Relaxed structures from a DFT study of AlMe3 adsorbed on hydroxylated α-Al2O3(0001), with 15.3 bridging OH per nm²

They can include metastable forms and reference structures, such as a clean host or a free molecule. Learned potentials proposed many of the starting structures, and made any amorphous part.

A slab (Al50C3H30O84), relaxed in r2SCAN+rVV10 with the first 35 atoms held:
167
Lattice="12.5758 0 0 -6.2879 10.891 0 0 0 28" pbc="T T F"
Al 0.001 0 5
Al 8.085 1.556 5
Al 3.594 3.112 5
Al -0.897 4.668 5
Al 7.187 6.224 5
Al 2.696 7.78 5
Al -1.796 9.335 5
O 11.002 0.59 5.137
O 1.299 1.069 5.137
O 3.871 1.453 5.137
O 6.511 2.146 5.137
O 9.383 2.625 5.137
O -0.621 3.009 5.137
O 2.019 3.702 5.137
O 4.892 4.181 5.137
O 7.464 4.565 5.137
O -2.472 5.258 5.137
O 0.401 5.737 5.137
O 2.972 6.121 5.137
O 5.612 6.814 5.137
O -4.091 7.293 5.137
O -1.519 7.677 5.137
O 1.121 8.369 5.137
O 3.994 8.848 5.137
O 6.565 9.233 5.137
O -3.37 9.925 5.137
O -0.498 10.404 5.137
O 2.074 10.789 5.137
Al 5.391 1.038 6.002
Al 0.899 2.594 6.002
Al 8.984 4.149 6.002
Al 4.492 5.705 6.002
Al 0.001 7.261 6.002
Al -4.49 8.817 6.002
Al 3.594 10.373 6.002
Al 2.695 0.519 6.28
Al 10.78 2.075 6.282
Al 6.289 3.632 6.28
Al 1.797 5.186 6.282
Al -2.694 6.742 6.282
Al 5.392 8.299 6.281
Al 0.898 9.855 6.28
O 4.273 0.067 7.276
O 6.79 0.559 7.277
O 9.594 0.929 7.282
O -0.216 1.621 7.28
O 2.297 2.116 7.277
O 5.105 2.489 7.278
O 7.868 3.177 7.278
O 10.383 3.67 7.278
O 0.615 4.047 7.279
O 3.378 4.734 7.28
O 5.891 5.226 7.276
O 8.701 5.599 7.278
O -1.112 6.289 7.28
O 1.399 6.788 7.284
O 4.21 7.159 7.281
O 6.972 7.844 7.279
O -3.093 8.338 7.274
O -0.279 8.713 7.284
O 2.479 9.399 7.282
O 4.99 9.891 7.28
O -4.776 10.267 7.278
Al 2.701 7.779 8.145
Al -1.801 9.334 8.146
Al 8.082 1.558 8.15
Al 3.592 3.112 8.152
Al -0.896 4.667 8.155
Al 7.19 6.22 8.152
Al -6.286 10.889 8.153
Al 5.381 1.047 8.605
Al 0.896 2.593 8.613
Al 8.983 4.147 8.614
Al 4.495 5.702 8.611
Al -0.001 7.264 8.617
Al -4.495 8.814 8.612
Al 3.594 10.375 8.611
O -0.7 10.304 9.446
O 8.355 0.094 9.477
O 11.191 0.475 9.461
O 1.114 0.962 9.464
O 3.867 1.678 9.462
O 6.698 2.029 9.462
O 9.197 2.509 9.459
O -0.62 3.234 9.465
O 2.203 3.59 9.466
O 4.708 4.074 9.466
O 7.465 4.783 9.463
O -2.285 5.143 9.467
O 0.218 5.637 9.471
O 2.965 6.341 9.452
O 5.805 6.699 9.458
O 8.303 7.184 9.465
O -1.525 7.899 9.455
O 1.322 8.272 9.496
O 3.799 8.752 9.488
O 6.563 9.453 9.464
O -3.19 9.811 9.465
Al 2.694 0.516 10.389
Al 10.787 2.071 10.392
Al 6.295 3.623 10.392
Al 1.797 5.18 10.392
Al -2.69 6.738 10.392
Al 5.407 8.29 10.394
Al 0.851 9.866 10.355
Al 12.556 0.017 10.726
Al 8.075 1.571 10.724
Al 3.573 3.13 10.723
Al -0.921 4.683 10.73
Al 7.171 6.238 10.724
Al 2.701 7.768 10.708
Al -1.826 9.351 10.719
O 9.62 1.084 11.529
O 4.242 7.299 11.524
O -0.259 8.889 11.518
O 6.943 0.428 11.574
H 4.813 0.609 11.635
O -0.42 1.538 11.625
O 2.443 2 11.605
O 5.113 2.651 11.571
O 7.663 3.084 11.628
O 10.523 3.552 11.6
O 0.625 4.221 11.571
O 3.173 4.655 11.621
O 6.043 5.106 11.606
H 3.928 5.267 11.641
O 8.711 5.765 11.568
O -1.318 6.209 11.626
O 1.566 6.684 11.625
H -0.564 6.822 11.647
O 6.772 7.761 11.624
O -2.936 8.221 11.613
O 5.134 9.776 11.605
H 3.112 9.938 11.635
O -4.767 10.431 11.565
O -2.219 10.876 11.619
H 0.335 2.149 11.657
H 8.418 3.695 11.664
H 7.526 8.375 11.655
O 2.376 9.298 11.791
H 2.814 1.725 12.446
H 7.119 0.265 12.503
H 9.78 1.198 12.467
H 5.27 2.92 12.476
H -1.72 3.264 12.454
H 0.788 4.456 12.484
H 6.415 4.841 12.451
H 8.878 6.009 12.477
H 1.951 6.391 12.456
H 4.386 7.448 12.46
H -2.559 7.954 12.455
H -0.105 9.036 12.457
H 5.474 9.498 12.46
H -4.599 10.663 12.478
Al 2.29 9.198 13.717
H 10.277 0.277 14.113
H 8.635 0.947 14.133
H 3.26 6.706 14.124
H -0.026 7.933 14.139
H -0.339 9.674 14.216
H 4.54 7.902 14.306
C 9.235 0.063 14.383
C 3.458 7.743 14.419
C 0.426 8.903 14.376
H 9.223 0.011 15.479
H 3.295 7.766 15.505
H 0.579 8.897 15.464

A slab (Al50C3H30O84), relaxed in r2SCAN+rVV10 with the first 35 atoms held:
167
Lattice="12.5758 0 0 -6.2879 10.891 0 0 0 28" pbc="T T F"
Al 0.001 0 5
Al 8.085 1.556 5
Al 3.594 3.112 5
Al -0.897 4.668 5
Al 7.187 6.224 5
Al 2.696 7.78 5
Al -1.796 9.335 5
O 11.002 0.59 5.137
O 1.299 1.069 5.137
O 3.871 1.453 5.137
O 6.511 2.146 5.137
O 9.383 2.625 5.137
O -0.621 3.009 5.137
O 2.019 3.702 5.137
O 4.892 4.181 5.137
O 7.464 4.565 5.137
O -2.472 5.258 5.137
O 0.401 5.737 5.137
O 2.972 6.121 5.137
O 5.612 6.814 5.137
O -4.091 7.293 5.137
O -1.519 7.677 5.137
O 1.121 8.369 5.137
O 3.994 8.848 5.137
O 6.565 9.233 5.137
O -3.37 9.925 5.137
O -0.498 10.404 5.137
O 2.074 10.789 5.137
Al 5.391 1.038 6.002
Al 0.899 2.594 6.002
Al 8.984 4.149 6.002
Al 4.492 5.705 6.002
Al 0.001 7.261 6.002
Al -4.49 8.817 6.002
Al 3.594 10.373 6.002
Al 2.696 0.519 6.281
Al 10.778 2.074 6.279
Al 6.289 3.632 6.282
Al 1.799 5.188 6.28
Al -2.695 6.743 6.283
Al 5.391 8.298 6.282
Al 0.9 9.854 6.28
O 4.276 0.064 7.281
O 6.786 0.556 7.277
O 9.595 0.931 7.277
O -0.219 1.623 7.278
O 2.298 2.115 7.279
O 5.103 2.486 7.279
O 7.868 3.179 7.277
O 10.382 3.67 7.278
O 0.612 4.044 7.281
O 3.377 4.732 7.278
O 5.894 5.229 7.278
O 8.702 5.604 7.279
O -1.112 6.288 7.282
O 1.399 6.779 7.279
O 4.21 7.155 7.278
O 6.973 7.848 7.281
O -3.092 8.345 7.284
O -0.281 8.713 7.281
O 2.479 9.398 7.279
O 4.991 9.893 7.275
O -4.772 10.272 7.286
Al -1.791 9.336 8.147
Al 6.281 10.889 8.149
Al 8.084 1.554 8.15
Al 3.593 3.112 8.152
Al -0.902 4.666 8.15
Al 7.191 6.229 8.156
Al 2.699 7.775 8.152
Al 5.391 1.038 8.609
Al 0.891 2.601 8.603
Al 8.979 4.152 8.61
Al 4.499 5.705 8.611
Al 0.002 7.255 8.614
Al -4.49 8.826 8.622
Al 3.584 10.367 8.612
O 8.352 0.114 9.461
O 11.178 0.475 9.462
O 1.093 0.98 9.461
O 3.871 1.652 9.476
O 6.701 2.034 9.453
O 9.19 2.516 9.455
O -0.626 3.225 9.473
O 2.206 3.585 9.465
O 4.714 4.068 9.454
O 7.469 4.796 9.463
O -2.285 5.146 9.464
O 0.223 5.619 9.476
O 2.978 6.34 9.46
O 5.802 6.705 9.468
O 8.305 7.196 9.472
O -1.527 7.894 9.454
O 1.311 8.248 9.462
O 3.809 8.74 9.466
O 6.562 9.463 9.46
O -3.175 9.834 9.498
O -0.692 10.303 9.481
Al 2.653 0.546 10.382
Al 10.744 2.059 10.378
Al 6.309 3.637 10.392
Al 1.822 5.176 10.375
Al -2.692 6.737 10.4
Al 5.393 8.301 10.395
Al 0.908 9.84 10.397
Al 12.548 0.026 10.721
Al 8.043 1.568 10.724
Al 3.624 3.122 10.725
Al -0.918 4.677 10.715
Al 7.167 6.25 10.733
Al 2.675 7.791 10.725
Al -1.798 9.329 10.708
O 5.164 2.646 11.515
O -0.259 8.851 11.527
O -4.76 10.477 11.542
O 6.912 0.437 11.597
H 4.906 0.611 11.603
O 9.578 1.086 11.556
O -0.486 1.532 11.636
O 2.566 1.975 11.638
O 7.675 3.099 11.617
O 10.507 3.559 11.583
H 8.439 3.7 11.642
O 0.626 4.146 11.605
O 3.177 4.638 11.612
O 6.035 5.117 11.596
O 8.711 5.782 11.575
O -1.307 6.194 11.625
O 1.553 6.636 11.605
O 4.216 7.324 11.57
O 6.765 7.775 11.627
O -2.928 8.239 11.619
O 2.272 9.31 11.625
O 5.146 9.787 11.612
H 0.103 2.295 11.673
H 3.929 5.253 11.662
H -0.565 6.823 11.651
H 7.515 8.392 11.66
H 3.022 9.926 11.658
O -2.126 10.872 11.755
H 1.76 2.441 11.87
H 1.945 6.382 12.444
H 7.223 0.177 12.468
H 9.768 1.289 12.471
H 5.288 2.711 12.464
H -1.793 3.319 12.47
H 0.741 4.531 12.478
H 6.351 4.824 12.454
H 8.867 6.026 12.487
H 4.385 7.568 12.48
H -2.568 7.991 12.475
H -0.138 9.027 12.463
H 5.526 9.523 12.455
H -4.603 10.705 12.467
Al -2.241 10.859 13.696
H 5.846 1.868 14.092
H 4.203 2.559 14.107
H -1.302 8.329 14.11
H 1.442 0.436 14.213
H -4.536 9.58 14.18
H -0.004 9.507 14.278
C 4.801 1.677 14.367
C -1.091 9.369 14.387
C -4.086 10.556 14.392
H 4.799 1.632 15.463
H -1.252 9.408 15.473
H -3.926 10.575 15.478
